Relaxed structures: I-42d CuAlS2(110) on Cc Cu2SiS3(010)

1 cell of CuAlS2(110) on 1 of Cu2SiS3(010), with [1-1-1] along [001]; the film is strained by −1.5% and −2.6% in the plane and +1.9% along its normal. The learned potential PET-MAD placed the film on the substrate, for up to three pairs of terminations. DFT then relaxed up to 6 Å on each side of the interface, with the rest of the substrate held and the rest of the film rigid, and the same atoms of each slab alone.

The interface (10 Al, 26 Cu, 44 S and 8 Si atoms), relaxed in r2SCAN+rVV10:
88
Lattice="6.2664 0 0 -1.9758 5.9656 0 0 0 53.76" pbc="T T F"
S 0.128 2.326 6.91
S 2.093 5.192 7.042
Cu 5.871 0.334 7.788
Si 1.754 3.282 7.757
S 3.193 2.322 8.927
Cu -0.787 2.967 8.892
Cu 1.22 5.957 9.018
S -0.974 5.27 9.194
Cu 2.164 2.993 10.833
Si 0.097 0.13 10.883
S 0.008 2.228 10.92
S 2.293 5.309 10.99
S -0.844 5.3 12.678
Si 3.219 0.141 12.776
S 3.131 2.234 12.771
Cu -0.987 2.99 12.808
Cu 6.254 0.014 14.549
S 2.131 5.275 14.482
S -0.014 2.292 14.73
Cu 2.132 2.997 14.663
Cu 3.134 0.007 16.404
Si -0.903 3.124 16.435
S -0.99 5.216 16.44
S 3.277 2.317 16.534
S 0.144 2.317 18.212
Cu 0.001 0.007 18.341
Si 2.231 3.124 18.31
S 2.143 5.216 18.305
S 3.119 2.292 20.015
Cu 5.266 2.997 20.082
Cu 3.12 0.014 20.197
S -1.002 5.275 20.263
Cu 2.146 2.99 21.937
Si 0.085 0.141 21.969
S -0.002 2.234 21.974
S 2.289 5.3 22.067
S -0.839 5.3 23.745
Si 3.221 0.146 23.842
S 3.146 2.239 23.822
Cu -0.975 2.998 23.88
Cu 6.259 0.014 25.606
S 2.136 5.282 25.554
Cu 2.127 3.017 25.685
S 0.003 2.288 25.796
Cu 3.111 0.047 27.45
S 3.28 2.333 27.543
Si -0.936 3.097 27.487
S -0.989 5.204 27.497
S 0.034 2.31 29.3
Cu 0.027 0.023 29.378
Al 2.175 3.077 29.372
S 2.15 5.305 29.397
Cu -0.967 3.026 31.225
Al 3.13 0.065 31.272
S 3.134 2.309 31.256
S -0.962 5.306 31.312
Al -0.005 0.067 33.176
S -0.003 2.309 33.185
Cu 2.149 3.045 33.179
S 2.166 5.317 33.153
S -0.984 5.289 35.05
Cu 3.142 0.065 35.074
S 3.156 2.339 35.1
Al -0.991 3.051 35.073
Cu 0.008 0.062 36.974
S 0.023 2.337 36.951
Al 2.142 3.051 36.978
S 2.148 5.289 37.002
Al 3.13 0.068 38.877
S 3.137 2.306 38.854
Cu -0.98 3.048 38.878
S -0.965 5.322 38.905
Al -0.003 0.068 40.783
S 0.003 2.306 40.806
Cu 2.153 3.045 40.778
S 2.168 5.32 40.756
Cu 3.139 0.079 42.688
S 3.139 2.351 42.695
Al -0.999 3.032 42.677
S -0.986 5.279 42.677
S 0.054 2.259 44.501
Al 2.14 3.106 44.594
S 2.226 5.342 44.588
Cu -1.732 5.914 44.798
Al 2.65 0.237 45.937
Cu 5.006 3.345 45.903
S 3.06 2.341 46.474
S -1.022 5.295 46.869

The strained slab of I-42d CuAlS2(110) alone (10 Al, 10 Cu and 20 S atoms), relaxed in r2SCAN+rVV10:
40
Lattice="6.2664 0 0 -1.9758 5.9656 0 0 0 32" pbc="T T F"
S -0.041 2.313 7.036
S 2.074 5.324 7.436
Cu 6.011 0.356 7.993
Al 1.671 3.213 7.966
Cu -0.763 2.931 9.105
Al 3.133 0.118 9.322
S 3.218 2.357 9.325
S -0.932 5.246 9.423
S 0 2.299 11.246
Cu 2.157 3.055 11.233
S 2.151 5.334 11.22
Al -0.011 0.052 11.253
Cu 3.142 0.065 13.145
Al -0.99 3.05 13.144
S -0.983 5.288 13.121
S 3.157 2.338 13.172
Cu 0.008 0.061 15.045
S 0.024 2.337 15.023
Al 2.143 3.05 15.05
S 2.149 5.288 15.073
Al 3.131 0.067 16.948
S 3.138 2.305 16.925
Cu -0.979 3.048 16.949
S -0.964 5.321 16.976
Cu 2.154 3.044 18.849
S 2.169 5.319 18.827
Al -0.003 0.067 18.854
S 0.004 2.305 18.877
Al -0.999 3.031 20.748
S -0.985 5.279 20.748
Cu 3.139 0.078 20.759
S 3.139 2.35 20.767
S 0.055 2.258 22.572
Al 2.14 3.106 22.665
S 2.227 5.342 22.659
Cu -1.732 5.914 22.87
Al 2.651 0.237 24.008
Cu 5.007 3.345 23.974
S 3.06 2.34 24.546
S -1.022 5.294 24.94
